Relaxed crystal structures

BaCdS2 (Pnma), relaxed in r2SCAN:
{"group": "Pnma", "cell": {"a": 7.37, "b": 4.198, "c": 14.119}, "sites": [["Ba", "4c", 0.1538, 0.25, 0.1394], ["Cd", "4c", 0.3317, 0.25, 0.8811], ["S", "4c", 0.0809, 0.25, 0.7396], ["S", "4c", 0.2562, 0.25, 0.4706]]}

RbCdAuS2 (Pcca), relaxed in r2SCAN:
{"group": "Pcca", "cell": {"a": 13.918, "b": 5.669, "c": 7.024}, "sites": [["Rb", "4c", 0, 0.2881, 0.25], ["Cd", "4d", 0.25, 0, 0.103], ["Au", "4e", 0.25, 0.5, 0.3575], ["S", "8f", 0.1373, 0.1996, 0.8546]]}
